Relaxed structures from a DFT study of these cases:
- a 2-atom Ir cluster on bare α-Al2O3(0001)
- a single Ir adatom on bare α-Al2O3(0001)
- a 3-atom Ir cluster on bare α-Al2O3(0001)
- a 4-atom Ir cluster on bare α-Al2O3(0001)
- a 5-atom Ir cluster on bare α-Al2O3(0001)
- a 6-atom Ir cluster on bare α-Al2O3(0001)

They can include metastable forms and reference structures, such as a clean host or a free molecule. Learned potentials proposed many of the starting structures, and made any amorphous part.

A slab (Al56Ir6O84, net moment 4 μB), relaxed in PBEsol with the first 35 atoms held:
146
Lattice="12.5758 0 0 -6.2879 10.891 0 0 0 25.3" pbc="T T F"
Al 0.001 0 2
Al 8.085 1.556 2
Al 3.594 3.112 2
Al -0.897 4.668 2
Al 7.187 6.224 2
Al 2.696 7.78 2
Al -1.796 9.336 2
O 11.002 0.59 2.137
O 1.299 1.069 2.137
O 3.871 1.453 2.137
O 6.511 2.146 2.137
O 9.383 2.625 2.137
O -0.621 3.009 2.137
O 2.019 3.702 2.137
O 4.892 4.181 2.137
O 7.464 4.565 2.137
O -2.472 5.258 2.137
O 0.401 5.737 2.137
O 2.972 6.121 2.137
O 5.612 6.814 2.137
O -4.091 7.293 2.137
O -1.519 7.677 2.137
O 1.121 8.369 2.137
O 3.994 8.848 2.137
O 6.565 9.233 2.137
O -3.37 9.925 2.137
O -0.498 10.404 2.137
O 2.074 10.789 2.137
Al 5.39 1.038 3.002
Al 0.899 2.593 3.002
Al 8.984 4.149 3.002
Al 4.492 5.705 3.002
Al 0.001 7.261 3.002
Al -4.49 8.817 3.002
Al 3.594 10.373 3.002
Al 2.696 0.517 3.294
Al 10.783 2.074 3.297
Al 6.289 3.63 3.29
Al 1.796 5.185 3.291
Al -2.693 6.744 3.297
Al 5.392 8.3 3.295
Al 0.895 9.857 3.295
O 4.275 0.059 4.288
O 6.793 0.553 4.289
O 9.593 0.943 4.306
O -0.223 1.622 4.296
O 2.294 2.11 4.272
O 5.113 2.488 4.274
O 7.877 3.18 4.296
O 10.382 3.667 4.3
O 0.608 4.048 4.291
O 3.382 4.74 4.272
O 5.9 5.229 4.293
O 8.7 5.602 4.299
O -1.118 6.28 4.3
O 1.395 6.787 4.29
O 4.215 7.165 4.289
O 6.972 7.845 4.289
O -3.087 8.332 4.295
O -0.287 8.705 4.29
O 2.472 9.405 4.297
O 4.992 9.9 4.295
O -4.777 10.26 4.284
Al 3.596 3.105 5.134
Al 8.076 1.555 5.195
Al -0.899 4.655 5.197
Al 7.189 6.238 5.187
Al 2.697 7.787 5.176
Al -1.796 9.335 5.195
Al -6.28 10.89 5.192
Al 5.385 1.016 5.623
Al 0.897 2.574 5.628
Al 8.994 4.151 5.588
Al 4.5 5.716 5.608
Al -0.011 7.271 5.587
Al -4.487 8.818 5.599
Al 3.592 10.386 5.604
O 2.216 3.613 6.42
O 2.965 6.358 6.438
O 8.37 0.112 6.519
O 11.167 0.488 6.513
O 1.116 0.942 6.463
O 3.872 1.674 6.455
O 6.705 2.038 6.452
O -0.599 3.239 6.516
O 4.702 4.073 6.452
O 7.471 4.767 6.503
O -2.305 5.131 6.526
O 0.216 5.645 6.503
O 5.803 6.687 6.505
O 8.298 7.197 6.506
O -1.502 7.865 6.514
O 1.268 8.236 6.542
O 3.802 8.765 6.491
O 6.58 9.426 6.506
O -3.198 9.807 6.5
O -0.683 10.278 6.472
O 9.189 2.578 6.572
Al 6.274 3.611 7.345
Al 1.817 5.191 7.316
Al 2.707 0.532 7.502
Al -2.691 6.736 7.515
Al 5.391 8.3 7.501
Al 0.865 9.88 7.533
Al 10.811 2.074 7.55
Al 3.569 3.091 7.699
Al 0.021 0.028 7.79
Al 8.033 1.545 7.819
Al -0.849 4.633 7.822
Al 7.164 6.214 7.794
Al 2.703 7.781 7.775
Al -1.799 9.364 7.794
O 5.153 2.627 8.548
O 3.245 4.745 8.498
O 2.442 2.026 8.563
Al 9.001 4.125 8.631
O 8.689 5.794 8.649
O 4.219 7.386 8.612
O 5.181 9.791 8.646
O -2.188 10.889 8.628
O 6.893 0.463 8.653
O 9.582 1.161 8.679
O -0.364 1.544 8.655
O 7.612 3.112 8.684
O -1.977 3.553 8.706
O 0.749 4.202 8.672
O 5.98 5.063 8.67
O -1.28 6.163 8.663
O 1.594 6.611 8.681
Al 0.004 7.268 8.7
O 6.769 7.723 8.682
O -2.908 8.216 8.655
Al -4.495 8.81 8.734
O -0.287 8.933 8.685
O 2.278 9.3 8.659
Al 3.591 10.378 8.725
O -4.756 10.485 8.665
Al 5.354 0.962 9.325
Al 0.933 2.486 9.317
Al 4.492 5.839 9.272
Ir 5.59 3.643 10.295
Ir 2.173 4.691 10.256
Ir 3.384 2.815 11.421
Ir 4.17 5.248 11.605
Ir 5.382 1.653 11.697
Ir 1.076 3.054 11.732

A slab (Al56Ir6O84, net moment 4 μB), relaxed in rev-vdW-DF2 with the first 35 atoms held:
146
Lattice="12.5758 0 0 -6.2879 10.891 0 0 0 25.3" pbc="T T F"
Al 0.001 0 2
Al 8.085 1.556 2
Al 3.594 3.112 2
Al -0.897 4.668 2
Al 7.187 6.224 2
Al 2.696 7.78 2
Al -1.796 9.336 2
O 11.002 0.59 2.137
O 1.299 1.069 2.137
O 3.871 1.453 2.137
O 6.511 2.146 2.137
O 9.383 2.625 2.137
O -0.621 3.009 2.137
O 2.019 3.702 2.137
O 4.892 4.181 2.137
O 7.464 4.565 2.137
O -2.472 5.258 2.137
O 0.401 5.737 2.137
O 2.972 6.121 2.137
O 5.612 6.814 2.137
O -4.091 7.293 2.137
O -1.519 7.677 2.137
O 1.121 8.369 2.137
O 3.994 8.848 2.137
O 6.565 9.233 2.137
O -3.37 9.925 2.137
O -0.498 10.404 2.137
O 2.074 10.789 2.137
Al 5.39 1.038 3.002
Al 0.899 2.593 3.002
Al 8.984 4.149 3.002
Al 4.492 5.705 3.002
Al 0.001 7.261 3.002
Al -4.49 8.817 3.002
Al 3.594 10.373 3.002
Al 2.695 0.516 3.302
Al 10.782 2.073 3.305
Al 6.29 3.63 3.299
Al 1.795 5.186 3.299
Al -2.693 6.743 3.305
Al 5.392 8.3 3.302
Al 0.896 9.856 3.303
O 4.274 0.06 4.298
O 6.793 0.555 4.299
O 9.594 0.941 4.311
O -0.222 1.622 4.305
O 2.296 2.109 4.283
O 5.112 2.49 4.286
O 7.875 3.179 4.305
O 10.384 3.667 4.31
O 0.609 4.048 4.301
O 3.381 4.738 4.284
O 5.899 5.228 4.303
O 8.702 5.602 4.308
O -1.117 6.282 4.307
O 1.397 6.786 4.3
O 4.213 7.164 4.298
O 6.971 7.843 4.3
O -3.088 8.333 4.304
O -0.288 8.708 4.3
O 2.472 9.404 4.303
O 4.994 9.897 4.302
O -4.778 10.262 4.295
Al 8.081 1.555 5.204
Al 3.595 3.105 5.151
Al -0.899 4.66 5.206
Al 7.191 6.234 5.197
Al 2.695 7.789 5.188
Al -1.798 9.335 5.206
Al -6.283 10.888 5.203
Al 5.387 1.017 5.637
Al 0.895 2.573 5.641
Al 8.997 4.148 5.617
Al 4.499 5.718 5.621
Al -0.01 7.274 5.612
Al -4.489 8.818 5.621
Al 3.592 10.384 5.624
O 2.213 3.611 6.447
O 8.365 0.109 6.532
O 11.17 0.489 6.525
O 1.119 0.944 6.486
O 3.874 1.673 6.481
O 6.702 2.042 6.475
O -0.603 3.235 6.536
O 4.702 4.077 6.479
O 7.468 4.769 6.518
O -2.296 5.139 6.539
O 0.218 5.641 6.518
O 2.963 6.353 6.463
O 5.8 6.69 6.524
O 8.301 7.191 6.524
O -1.511 7.869 6.529
O 3.805 8.76 6.506
O 6.574 9.427 6.523
O -3.198 9.812 6.516
O -0.681 10.279 6.494
O 9.194 2.556 6.572
O 1.278 8.247 6.55
Al 1.813 5.189 7.341
Al 6.277 3.615 7.366
Al 2.706 0.532 7.524
Al -2.69 6.736 7.525
Al 5.387 8.3 7.516
Al 0.87 9.877 7.544
Al 10.803 2.072 7.556
Al 3.57 3.092 7.728
Al 0.016 0.023 7.806
Al 8.041 1.544 7.831
Al -0.856 4.638 7.835
Al 7.17 6.215 7.81
Al 2.7 7.784 7.792
Al -1.801 9.36 7.811
O 3.242 4.74 8.546
O 2.444 2.029 8.601
O 5.153 2.632 8.591
O 4.215 7.382 8.639
O 6.898 0.463 8.675
O 9.58 1.155 8.711
O -0.372 1.542 8.675
O 7.627 3.109 8.715
O -1.984 3.556 8.735
O 0.737 4.199 8.699
O 5.987 5.07 8.694
O 8.69 5.795 8.687
O -1.279 6.164 8.7
O 1.585 6.622 8.709
O 6.775 7.724 8.711
O -2.912 8.218 8.686
O -0.288 8.926 8.713
O 2.282 9.299 8.693
O 5.174 9.792 8.679
O -4.763 10.481 8.698
O -2.187 10.886 8.657
Al 8.999 4.133 8.815
Al -4.495 8.812 8.847
Al 3.59 10.377 8.841
Al -0.001 7.266 8.851
Al 5.36 0.96 9.349
Al 0.923 2.485 9.337
Al 4.497 5.833 9.299
Ir 2.155 4.702 10.318
Ir 5.628 3.646 10.357
Ir 3.394 2.837 11.5
Ir 5.391 1.629 11.749
Ir 4.178 5.272 11.662
Ir 1.054 3.027 11.778

A slab (Al56Ir6O84, net moment 2 μB), relaxed in PBEsol with the first 35 atoms held:
146
Lattice="12.5758 0 0 -6.2879 10.891 0 0 0 25.3" pbc="T T F"
Al 0.001 0 2
Al 8.085 1.556 2
Al 3.594 3.112 2
Al -0.897 4.668 2
Al 7.187 6.224 2
Al 2.696 7.78 2
Al -1.796 9.336 2
O 11.002 0.59 2.137
O 1.299 1.069 2.137
O 3.871 1.453 2.137
O 6.511 2.146 2.137
O 9.383 2.625 2.137
O -0.621 3.009 2.137
O 2.019 3.702 2.137
O 4.892 4.181 2.137
O 7.464 4.565 2.137
O -2.472 5.258 2.137
O 0.401 5.737 2.137
O 2.972 6.121 2.137
O 5.612 6.814 2.137
O -4.091 7.293 2.137
O -1.519 7.677 2.137
O 1.121 8.369 2.137
O 3.994 8.848 2.137
O 6.565 9.233 2.137
O -3.37 9.925 2.137
O -0.498 10.404 2.137
O 2.074 10.789 2.137
Al 5.39 1.038 3.002
Al 0.899 2.593 3.002
Al 8.984 4.149 3.002
Al 4.492 5.705 3.002
Al 0.001 7.261 3.002
Al -4.49 8.817 3.002
Al 3.594 10.373 3.002
Al 2.696 0.521 3.294
Al 10.777 2.076 3.297
Al 6.289 3.628 3.295
Al 1.8 5.185 3.299
Al -2.694 6.741 3.288
Al 5.388 8.297 3.292
Al 0.901 9.856 3.296
O 4.279 0.068 4.284
O 6.795 0.557 4.295
O 9.596 0.927 4.29
O -0.221 1.624 4.302
O 2.296 2.118 4.298
O 5.104 2.482 4.286
O 7.868 3.171 4.29
O 10.386 3.665 4.29
O 0.611 4.053 4.307
O 3.369 4.732 4.298
O 5.885 5.221 4.274
O 8.704 5.6 4.276
O -1.104 6.289 4.293
O 1.399 6.776 4.303
O 4.2 7.158 4.293
O 6.971 7.853 4.268
O -3.084 8.341 4.285
O -0.278 8.714 4.29
O 2.479 9.394 4.296
O 4.989 9.898 4.292
O -4.773 10.278 4.29
Al 7.182 6.221 5.134
Al -0.003 0.006 5.189
Al 8.089 1.553 5.199
Al 3.6 3.109 5.195
Al -0.904 4.666 5.188
Al 2.695 7.772 5.197
Al -1.791 9.348 5.168
Al 5.395 1.043 5.601
Al 0.898 2.597 5.608
Al 8.974 4.126 5.622
Al 4.484 5.685 5.632
Al 0.021 7.263 5.597
Al -4.487 8.839 5.6
Al 3.588 10.382 5.591
O -2.276 5.156 6.449
O 5.803 6.722 6.428
O 8.278 7.194 6.433
O 8.385 0.091 6.513
O 11.159 0.456 6.541
O 1.112 0.975 6.508
O 3.884 1.645 6.509
O 6.684 2.031 6.507
O 9.2 2.501 6.475
O -0.614 3.221 6.519
O 2.175 3.594 6.52
O 4.704 4.052 6.468
O 7.465 4.787 6.459
O 2.985 6.346 6.521
O -1.504 7.88 6.473
O 1.303 8.251 6.513
O 3.813 8.754 6.505
O 6.563 9.46 6.452
O -3.172 9.808 6.484
O -0.671 10.308 6.494
O 0.191 5.686 6.585
Al -2.73 6.743 7.279
Al 5.407 8.299 7.341
Al 2.698 0.504 7.515
Al 10.752 2.093 7.536
Al 6.299 3.642 7.509
Al 0.919 9.851 7.505
Al 1.814 5.186 7.55
Al 7.155 6.195 7.705
Al 8.092 1.597 7.804
Al 3.608 3.128 7.79
Al -0.953 4.649 7.808
Al 2.733 7.747 7.817
Al -1.788 9.345 7.753
Al -6.263 10.875 7.796
O 8.747 5.786 8.541
O 6.826 7.815 8.54
O 7.703 3.126 8.64
O 10.48 3.581 8.644
O 6.03 5.129 8.57
O -2.947 8.194 8.576
O -0.281 8.914 8.638
O -4.746 10.438 8.642
O 6.982 0.44 8.655
Al 5.396 1.035 8.746
O 9.602 1.149 8.685
O -0.407 1.512 8.666
O 2.481 1.998 8.655
Al 0.897 2.601 8.731
O 5.121 2.706 8.673
O 0.588 4.275 8.688
O 3.21 4.645 8.654
O -1.381 6.221 8.736
O 1.601 6.669 8.714
O 4.327 7.31 8.669
O 2.315 9.276 8.666
O 5.192 9.717 8.677
Al 3.607 10.374 8.709
O -2.196 10.835 8.671
Al 0.011 7.254 8.781
Al 8.951 4.123 9.325
Al 4.51 5.593 9.297
Al -4.461 8.855 9.257
Ir -2.95 6.768 10.198
Ir 5.747 7.695 10.311
Ir -4.596 7.961 11.546
Ir 6.882 5.825 11.577
Ir 9.05 4.944 11.658
Ir 4.553 6.134 11.732

A slab (Al56Ir6O84, net moment 2 μB), relaxed in rev-vdW-DF2 with the first 35 atoms held:
146
Lattice="12.5758 0 0 -6.2879 10.891 0 0 0 25.3" pbc="T T F"
Al 0.001 0 2
Al 8.085 1.556 2
Al 3.594 3.112 2
Al -0.897 4.668 2
Al 7.187 6.224 2
Al 2.696 7.78 2
Al -1.796 9.336 2
O 11.002 0.59 2.137
O 1.299 1.069 2.137
O 3.871 1.453 2.137
O 6.511 2.146 2.137
O 9.383 2.625 2.137
O -0.621 3.009 2.137
O 2.019 3.702 2.137
O 4.892 4.181 2.137
O 7.464 4.565 2.137
O -2.472 5.258 2.137
O 0.401 5.737 2.137
O 2.972 6.121 2.137
O 5.612 6.814 2.137
O -4.091 7.293 2.137
O -1.519 7.677 2.137
O 1.121 8.369 2.137
O 3.994 8.848 2.137
O 6.565 9.233 2.137
O -3.37 9.925 2.137
O -0.498 10.404 2.137
O 2.074 10.789 2.137
Al 5.39 1.038 3.002
Al 0.899 2.593 3.002
Al 8.984 4.149 3.002
Al 4.492 5.705 3.002
Al 0.001 7.261 3.002
Al -4.49 8.817 3.002
Al 3.594 10.373 3.002
Al 2.696 0.521 3.302
Al 10.777 2.076 3.304
Al 6.289 3.628 3.302
Al 1.799 5.186 3.307
Al -2.693 6.741 3.295
Al 5.388 8.298 3.299
Al 0.901 9.855 3.304
O 4.278 0.065 4.296
O 6.795 0.557 4.304
O 9.596 0.93 4.301
O -0.221 1.623 4.308
O 2.298 2.116 4.306
O 5.103 2.484 4.296
O 7.867 3.171 4.3
O 10.386 3.666 4.299
O 0.613 4.05 4.311
O 3.369 4.732 4.308
O 5.886 5.221 4.285
O 8.703 5.602 4.286
O -1.106 6.287 4.3
O 1.402 6.776 4.313
O 4.2 7.159 4.305
O 6.969 7.851 4.28
O -3.085 8.341 4.294
O -0.276 8.714 4.299
O 2.48 9.396 4.305
O 4.991 9.898 4.302
O -4.774 10.277 4.3
Al 7.181 6.221 5.149
Al -0.003 0.008 5.199
Al 8.086 1.554 5.209
Al 3.598 3.108 5.206
Al -0.898 4.666 5.197
Al 2.693 7.777 5.208
Al -1.789 9.343 5.178
Al 5.394 1.042 5.621
Al 0.898 2.596 5.628
Al 8.977 4.127 5.635
Al 4.481 5.686 5.646
Al 0.023 7.259 5.626
Al -4.487 8.84 5.614
Al 3.588 10.384 5.614
O 8.377 0.094 6.529
O 1.114 0.971 6.522
O 3.879 1.647 6.526
O 6.684 2.035 6.523
O 9.201 2.503 6.495
O -0.618 3.216 6.532
O 2.179 3.596 6.533
O 4.707 4.056 6.492
O 7.467 4.786 6.481
O -2.278 5.159 6.47
O 2.98 6.343 6.548
O 5.8 6.72 6.454
O 8.28 7.197 6.459
O -1.509 7.882 6.485
O 1.311 8.257 6.527
O 3.813 8.752 6.523
O 6.561 9.455 6.475
O -3.175 9.81 6.505
O -0.669 10.303 6.513
O 11.166 0.464 6.553
O 0.198 5.661 6.578
Al -2.724 6.745 7.303
Al 5.4 8.297 7.361
Al 2.698 0.506 7.528
Al 10.756 2.092 7.547
Al 6.298 3.641 7.528
Al 0.919 9.849 7.52
Al 1.802 5.187 7.563
Al 7.161 6.195 7.731
Al 8.089 1.592 7.821
Al 3.602 3.128 7.809
Al -0.943 4.651 7.818
Al 2.718 7.749 7.838
Al -1.78 9.343 7.77
Al -6.267 10.879 7.813
O 6.033 5.132 8.606
O 8.748 5.791 8.581
O 6.828 7.814 8.579
O -2.938 8.198 8.609
O 6.977 0.443 8.686
O 9.602 1.144 8.712
O -0.405 1.511 8.699
O 2.476 2.001 8.687
O 5.115 2.703 8.703
O 7.703 3.122 8.667
O 10.487 3.583 8.664
O 0.586 4.268 8.719
O 3.203 4.647 8.679
O 1.577 6.678 8.749
O 4.316 7.309 8.701
O -0.278 8.909 8.67
O 2.317 9.278 8.705
O 5.188 9.725 8.711
O -4.749 10.442 8.664
O -2.192 10.835 8.699
Al 0.895 2.598 8.844
O -1.358 6.222 8.752
Al 3.605 10.374 8.842
Al 5.394 1.035 8.85
Al 0.003 7.272 9.002
Al 8.956 4.122 9.337
Al 4.505 5.593 9.316
Al -4.453 8.861 9.273
Ir -2.888 6.779 10.271
Ir 5.75 7.709 10.366
Ir -4.56 8.005 11.589
Ir 9.097 4.915 11.693
Ir 6.921 5.841 11.653
Ir 4.566 6.107 11.779
